Relaxed surfaces of TiAl2Te4 (R3m)

Miller indices refer to the conventional cell with roughly a = 4.0 Å, c = 43.8 Å. A slab's termination, or an adsorbate's site, needn't be the most stable one. Unless it was free, the lattice is the bulk crystal's, which may come from another functional.

A (0001) slab (2 Al, 4 Te and 1 Ti atoms), relaxed in r2SCAN+rVV10:
7
Lattice="4.0037 0 0 -2.0018 3.4673 0 0 0 25.6867" pbc="T T F"
Te 0 0 7.353
Al 2.002 1.156 8.634
Te 2.002 1.156 11.21
Ti 0 0 12.844
Te 2.002 1.156 14.478
Al 2.002 1.156 17.054
Te 0 0 18.334
